Relaxed surfaces of BiNa3Te3 (P213)

Miller indices refer to the conventional cell with roughly a = 9.7 Å. A slab's termination, or an adsorbate's site, needn't be the most stable one. Unless it was free, the lattice is the bulk crystal's, which may come from another functional.

A (210) slab (12 Bi, 36 Na and 36 Te atoms), relaxed in r2SCAN+rVV10 with the first 42 atoms held:
84
Lattice="9.4721 0 0 0 21.1802 0 0 0 29.5868" pbc="T T F"
Te 2.325 5.768 11.642
Te 2.411 11.065 11.646
Na 5.398 6.65 11.787
Bi 6.601 14.441 11.841
Te 0.062 2.101 12.106
Bi 2.871 2.952 12.291
Na 8.704 5.323 12.332
Na 3.968 17.975 13.019
Bi 7.607 20.346 13.06
Te 4.798 0.017 13.244
Bi 1.865 8.857 13.51
Na 0.662 16.648 13.564
Te 7.147 12.233 13.705
Te 7.061 17.53 13.708
Te 5.922 4.225 13.809
Na 0.768 13.052 13.762
Te 3.55 14.893 13.771
Na 1.602 21.149 14.077
Te 4.674 8.493 14.302
Na 4.074 11.819 14.497
Na 3.134 5.638 14.824
Na 7.87 9.188 14.762
Na 8.81 3.007 15.09
Te 9.41 6.333 15.285
Na 6.338 14.857 15.51
Na 5.504 1.774 15.824
Te 1.186 10.601 15.777
Te 8.286 21.114 15.816
Te 2.411 2.593 15.882
Te 2.325 18.476 15.878
Na 5.398 19.358 16.023
Bi 6.601 5.969 16.077
Te 0.062 14.809 16.342
Bi 2.871 15.66 16.527
Na 8.704 18.031 16.568
Na 3.968 9.503 17.255
Bi 7.607 11.874 17.296
Te 4.798 12.726 17.48
Bi 1.865 0.385 17.746
Na 0.662 8.176 17.8
Te 7.147 3.761 17.941
Te 7.061 9.058 17.944
Te 2.527 19.837 7.459
Bi 7.459 7.573 8.774
Na 4.39 5.126 8.921
Te 4.715 8.206 8.935
Bi 2.134 17.637 9.117
Te 7.434 4.754 9.335
Te 3.592 2.222 9.541
Na 1.047 0.264 9.61
Na 0.863 3.895 9.558
Te 5.835 12.777 9.652
Na 1.801 8.522 10.048
Te 4.807 17.123 10.146
Na 4.165 20.272 10.164
Na 3.178 14.19 10.509
Na 7.973 17.457 10.6
Na 8.722 11.74 10.786
Te 9.454 14.802 11.065
Na 6.326 2.4 11.288
Te 8.321 8.547 11.362
Na 5.463 10.298 11.44
Te 1.084 19.074 11.517
Na 0.727 4.528 18.147
Te 5.82 16.933 18.07
Te 3.585 6.28 18.225
Na 1.59 12.426 18.299
Te 4.718 0.024 18.522
Na 3.986 3.086 18.801
Na 3.237 18.55 18.986
Na 7.914 0.636 19.078
Na 8.901 15.735 19.423
Te 0.071 18.883 19.44
Na 6.538 6.304 19.539
Te 1.099 2.049 19.934
Na 5.6 10.931 20.029
Te 8.328 12.604 20.045
Na 5.783 14.562 19.977
Te 2.698 10.073 20.251
Bi 6.87 18.37 20.47
Te 9.451 6.62 20.652
Na 9.126 9.7 20.666
Bi 2.723 7.253 20.813
Te 7.263 16.169 22.128

A (310) slab (16 Bi, 48 Na and 48 Te atoms), relaxed in r2SCAN+rVV10 with the first 58 atoms held:
112
Lattice="9.4721 0 0 0 29.9533 0 0 0 29.6635" pbc="T T F"
Bi 6.601 0.636 11.735
Na 1.602 15.946 11.902
Te 1.186 5.263 12.093
Te 5.922 20.197 12.239
Na 6.338 9.514 12.43
Bi 1.865 24.825 12.597
Te 0.062 9.349 13.248
Te 2.325 13.045 13.307
Na 8.81 18.81 13.334
Te 4.674 24.353 13.329
Te 7.147 28.14 13.267
Na 3.968 3.967 13.401
Na 3.134 21.452 13.443
Na 0.768 28.942 13.44
Bi 2.871 10.166 13.55
Na 5.398 13.898 13.575
Te 8.286 15.665 13.618
Te 3.55 0.809 13.709
Na 0.662 2.576 13.752
Bi 7.607 6.309 13.777
Na 8.704 12.507 13.926
Na 5.504 17.486 13.887
Na 7.87 24.976 13.884
Te 7.061 3.429 14.02
Te 9.41 22.075 13.998
Na 4.074 27.618 13.993
Te 4.798 7.126 14.079
Te 2.411 18.288 14.059
Bi 6.601 21.603 14.73
Na 1.602 6.96 14.897
Te 1.186 26.23 15.088
Te 5.922 11.211 15.234
Na 6.338 0.528 15.425
Bi 1.865 15.839 15.592
Te 0.062 0.363 16.243
Te 2.325 4.059 16.302
Na 8.81 9.824 16.329
Te 4.674 15.367 16.325
Te 7.147 19.154 16.263
Na 3.134 12.466 16.438
Na 0.768 19.956 16.436
Na 3.968 24.935 16.396
Bi 2.871 1.18 16.546
Na 5.398 4.912 16.57
Te 8.286 6.679 16.613
Te 3.55 21.777 16.704
Na 0.662 23.544 16.748
Bi 7.607 27.276 16.772
Na 8.704 3.521 16.922
Na 5.504 8.5 16.882
Na 7.87 15.99 16.879
Te 9.41 13.089 16.993
Na 4.074 18.632 16.989
Te 7.061 24.397 17.015
Te 2.411 9.302 17.055
Te 4.798 28.093 17.075
Bi 6.601 12.617 17.726
Na 1.602 27.927 17.892
Na 4.325 21.738 7.595
Te 3.601 18.781 7.675
Na 0.743 20.008 7.798
Bi 7.466 24.174 7.755
Te 7.422 21.317 7.918
Te 4.727 24.817 8.01
Te 2.495 6.553 8.143
Na 1.784 24.907 9.115
Na 6.298 18.618 9.349
Te 5.83 29.251 9.339
Bi 2.166 4.148 9.504
Te 0.023 18.123 10.214
Te 2.29 21.973 10.258
Na 8.696 28.041 10.306
Na 3.168 0.53 10.38
Te 4.853 3.528 10.438
Bi 2.829 19.079 10.429
Na 1.062 7.874 10.519
Na 4.349 12.853 10.542
Te 8.31 24.815 10.458
Na 5.379 22.913 10.623
Te 3.588 9.824 10.733
Na 5.426 26.534 10.737
Na 8.023 3.811 10.947
Na 4.142 6.63 10.88
Te 7.346 12.323 10.949
Bi 7.573 15.225 10.862
Na 8.708 21.522 10.888
Te 9.456 1.099 11.021
Na 0.809 11.485 10.992
Te 4.787 15.999 10.963
Te 2.338 27.249 11.072
Te 1.122 17.251 17.958
Na 6.574 21.492 18.164
Te 5.819 2.241 18.272
Bi 1.913 6.954 18.777
Te 6.867 10.257 19.348
Na 0.459 10.859 19.315
Te 0.031 21.588 19.324
Na 5.604 25.965 19.341
Na 8.853 0.914 19.417
Na 3.182 3.689 19.361
Te 4.737 6.358 19.387
Te 2.696 25.102 19.432
Bi 2.771 22.233 19.479
Te 8.335 27.637 19.598
Na 9.133 24.657 19.766
Na 5.796 29.567 19.815
Te 0.017 4.094 19.914
Na 7.936 7.113 19.946
Na 4.058 9.263 20.259
Bi 6.832 3.354 20.857
Te 1.145 8.449 21.092
Te 7.279 0.938 22.167
